Relaxed structures: Fm-3m CaF2(111) on P4/nmm TmOI(001)

6 cells of CaF2(111) on 5 of TmOI(001), with [10-1] along [100]; the film is strained by +0.4% and −3.4% in the plane and +1.7% along its normal. The learned potential PET-MAD placed the film on the substrate, for up to three pairs of terminations. DFT then relaxed up to 6 Å on each side of the interface, with the rest of the substrate held and the rest of the film rigid, and the same atoms of each slab alone.

The interface (36 Ca, 72 F, 20 I, 20 O and 20 Tm atoms), relaxed in r2SCAN+rVV10:
168
Lattice="3.8527 0 0 0 19.2636 0 0 0 50.4" pbc="T T F"
I 1.925 -0.001 7.241
I 1.925 3.851 7.241
I 1.925 7.704 7.241
I 1.925 11.557 7.241
I 1.925 15.409 7.241
Tm 0.001 1.924 9.161
Tm 0.001 5.777 9.161
Tm 0.001 9.63 9.161
Tm 0.001 13.482 9.161
Tm 0.001 17.335 9.161
O 0.001 -0.002 10.277
O 1.927 1.925 10.276
O 0.001 3.851 10.277
O 1.927 5.777 10.276
O 0.001 7.704 10.277
O 1.927 9.63 10.276
O 0.001 11.557 10.277
O 1.927 13.483 10.276
O 0.001 15.409 10.277
O 1.927 17.336 10.276
Tm 1.926 0 11.389
Tm 1.926 3.853 11.389
Tm 1.926 7.705 11.389
Tm 1.926 11.558 11.389
Tm 1.926 15.411 11.389
I 0 1.926 13.281
I 0 5.779 13.281
I 0 9.632 13.281
I 0 13.485 13.281
I 0 17.337 13.281
I 1.926 0 16.518
I 1.926 3.853 16.518
I 1.926 7.705 16.518
I 1.926 11.558 16.518
I 1.926 15.411 16.518
Tm 0 1.931 18.422
Tm 3.849 5.778 18.423
Tm 3.845 9.63 18.42
Tm 0.001 13.484 18.418
Tm 3.84 17.34 18.416
O 3.845 0.003 19.475
O 1.929 1.93 19.48
O 0 3.854 19.484
O 1.922 5.778 19.48
O 3.845 7.704 19.476
O 1.917 9.632 19.475
O 3.851 11.558 19.479
O 1.931 13.484 19.476
O 3.847 15.411 19.475
O 1.91 17.339 19.47
Tm 1.918 0.001 20.534
Tm 1.926 3.855 20.546
Tm 1.92 7.705 20.539
Tm 1.923 11.558 20.536
Tm 1.92 15.412 20.531
I 0.098 1.929 22.447
I 3.84 5.78 22.442
I 3.766 9.621 22.428
I 0.132 13.485 22.447
I 3.69 17.347 22.427
F 2.517 0.85 25.536
F 0.609 4.081 25.53
F 2.516 7.307 25.519
F 0.615 10.532 25.58
F 2.516 13.718 25.578
F 0.624 16.914 25.601
Ca 0.599 1.937 26.36
Ca 2.528 5.155 26.359
Ca 0.599 8.368 26.371
Ca 2.531 11.58 26.409
Ca 0.602 14.779 26.412
Ca 2.536 17.991 26.405
F 2.528 2.996 27.171
F 0.598 6.213 27.173
F 2.53 9.414 27.191
F 0.6 12.634 27.22
F 2.534 15.835 27.218
F 0.602 19.058 27.2
F 0.601 1.982 28.724
F 2.526 5.187 28.716
F 0.602 8.393 28.729
F 2.528 11.602 28.749
F 2.529 18.033 28.745
F 0.605 14.818 28.757
Ca 2.527 3.037 29.539
Ca 0.601 6.243 29.542
Ca 2.528 9.449 29.551
Ca 0.602 12.664 29.565
Ca 2.53 15.879 29.562
Ca 0.602 19.095 29.553
F 2.528 0.89 30.356
F 0.601 4.096 30.351
F 2.527 7.297 30.353
F 0.601 10.507 30.359
F 2.529 13.722 30.364
F 0.602 16.942 30.361
F 2.53 3.072 31.915
F 0.603 6.283 31.915
F 2.53 9.493 31.915
F 0.603 12.704 31.915
F 2.53 15.914 31.915
F 0.603 19.125 31.915
Ca 2.529 0.914 32.726
Ca 0.603 4.125 32.726
Ca 2.529 7.335 32.726
Ca 0.603 10.546 32.726
Ca 2.529 13.756 32.726
Ca 0.603 16.967 32.726
F 0.603 1.967 33.537
F 2.529 5.178 33.537
F 0.603 8.388 33.537
F 2.529 11.599 33.537
F 0.603 14.809 33.537
F 2.529 18.02 33.537
F 2.53 0.932 35.101
F 0.603 4.142 35.101
F 2.53 7.353 35.101
F 0.603 10.563 35.101
F 2.53 13.774 35.101
F 0.603 16.985 35.101
Ca 0.603 1.984 35.913
Ca 2.529 5.195 35.913
Ca 0.603 8.405 35.913
Ca 2.529 11.616 35.913
Ca 0.603 14.827 35.913
Ca 2.529 18.037 35.913
F 2.529 3.037 36.723
F 0.603 6.248 36.723
F 2.529 9.458 36.723
F 0.603 12.669 36.723
F 2.529 15.88 36.723
F 0.603 19.09 36.723
F 0.604 2.022 38.286
F 2.53 5.233 38.286
F 0.604 8.444 38.286
F 2.53 11.654 38.286
F 0.604 14.865 38.286
F 2.53 18.075 38.286
Ca 2.527 3.08 39.105
Ca 0.601 6.29 39.105
Ca 2.527 9.501 39.105
Ca 0.601 12.712 39.105
Ca 2.527 15.922 39.105
Ca 0.601 19.133 39.105
F 2.531 0.926 39.913
F 0.604 4.136 39.913
F 2.531 7.347 39.913
F 0.604 10.558 39.913
F 2.531 13.768 39.913
F 0.604 16.979 39.913
F 2.535 3.116 41.454
F 0.609 6.327 41.454
F 2.535 9.537 41.454
F 0.609 12.748 41.454
F 2.535 15.959 41.454
F 0.609 19.169 41.454
Ca 2.534 0.96 42.273
Ca 0.607 4.171 42.273
Ca 2.534 7.381 42.273
Ca 0.607 10.592 42.273
Ca 2.534 13.803 42.273
Ca 0.607 17.013 42.273
F 0.609 2.03 43.112
F 2.535 5.241 43.112
F 0.609 8.451 43.112
F 2.535 11.662 43.112
F 0.609 14.873 43.112
F 2.535 18.083 43.112

The strained slab of Fm-3m CaF2(111) alone (36 Ca and 72 F atoms), relaxed in r2SCAN+rVV10:
108
Lattice="3.8527 0 0 0 19.2636 0 0 0 30.72" pbc="T T F"
F 2.528 0.873 6.593
F 0.602 4.084 6.592
F 2.528 7.294 6.592
F 0.602 10.505 6.593
F 2.528 13.716 6.593
F 0.602 16.926 6.593
Ca 0.602 1.942 7.42
Ca 2.528 5.152 7.419
Ca 0.601 8.363 7.419
Ca 2.527 11.573 7.42
Ca 0.601 14.784 7.42
Ca 2.528 17.995 7.42
F 2.528 2.998 8.233
F 0.602 6.209 8.233
F 2.528 9.419 8.234
F 0.601 12.63 8.234
F 2.528 15.841 8.234
F 0.602 19.051 8.234
F 0.601 1.978 9.774
F 2.527 5.188 9.774
F 0.601 8.399 9.774
F 2.527 11.609 9.774
F 0.601 14.82 9.774
F 2.527 18.031 9.774
Ca 2.527 3.036 10.587
Ca 0.601 6.247 10.587
Ca 2.527 9.457 10.587
Ca 0.601 12.668 10.588
Ca 2.527 15.879 10.588
Ca 0.601 19.089 10.587
F 2.527 0.884 11.397
F 0.601 4.095 11.397
F 2.527 7.305 11.397
F 0.601 10.516 11.397
F 2.527 13.726 11.397
F 0.601 16.937 11.397
F 2.526 3.076 12.955
F 0.6 6.287 12.955
F 2.526 9.497 12.955
F 0.6 12.708 12.955
F 2.526 15.919 12.955
F 0.6 19.129 12.955
Ca 2.526 0.918 13.767
Ca 0.599 4.129 13.767
Ca 2.526 7.339 13.767
Ca 0.599 10.55 13.767
Ca 2.526 13.761 13.767
Ca 0.599 16.971 13.767
F 0.599 1.971 14.578
F 2.526 5.182 14.578
F 0.599 8.392 14.578
F 2.526 11.603 14.578
F 0.599 14.814 14.578
F 2.526 18.024 14.578
F 2.526 0.936 16.142
F 0.6 4.146 16.142
F 2.526 7.357 16.142
F 0.6 10.568 16.142
F 2.526 13.778 16.142
F 0.6 16.989 16.142
Ca 0.599 1.988 16.953
Ca 2.526 5.199 16.953
Ca 0.599 8.41 16.953
Ca 2.526 11.62 16.953
Ca 0.599 14.831 16.953
Ca 2.526 18.041 16.953
F 2.526 3.041 17.764
F 0.599 6.252 17.764
F 2.526 9.463 17.764
F 0.599 12.673 17.764
F 2.526 15.884 17.764
F 0.599 19.094 17.764
F 0.6 2.027 19.327
F 2.527 5.237 19.327
F 0.6 8.448 19.327
F 2.527 11.658 19.327
F 0.6 14.869 19.327
F 2.527 18.08 19.327
Ca 2.524 3.084 20.145
Ca 0.597 6.295 20.145
Ca 2.524 9.505 20.145
Ca 0.597 12.716 20.145
Ca 2.524 15.927 20.145
Ca 0.597 19.137 20.145
F 2.527 0.93 20.954
F 0.601 4.141 20.954
F 2.527 7.351 20.954
F 0.601 10.562 20.954
F 2.527 13.772 20.954
F 0.601 16.983 20.954
F 2.531 3.12 22.495
F 0.605 6.331 22.495
F 2.531 9.541 22.495
F 0.605 12.752 22.495
F 2.531 15.963 22.495
F 0.605 19.173 22.495
Ca 2.53 0.965 23.313
Ca 0.604 4.175 23.313
Ca 2.53 7.386 23.313
Ca 0.604 10.596 23.313
Ca 2.53 13.807 23.313
Ca 0.604 17.017 23.313
F 0.606 2.034 24.153
F 2.532 5.245 24.153
F 0.606 8.456 24.153
F 2.532 11.666 24.153
F 0.606 14.877 24.153
F 2.532 18.087 24.153
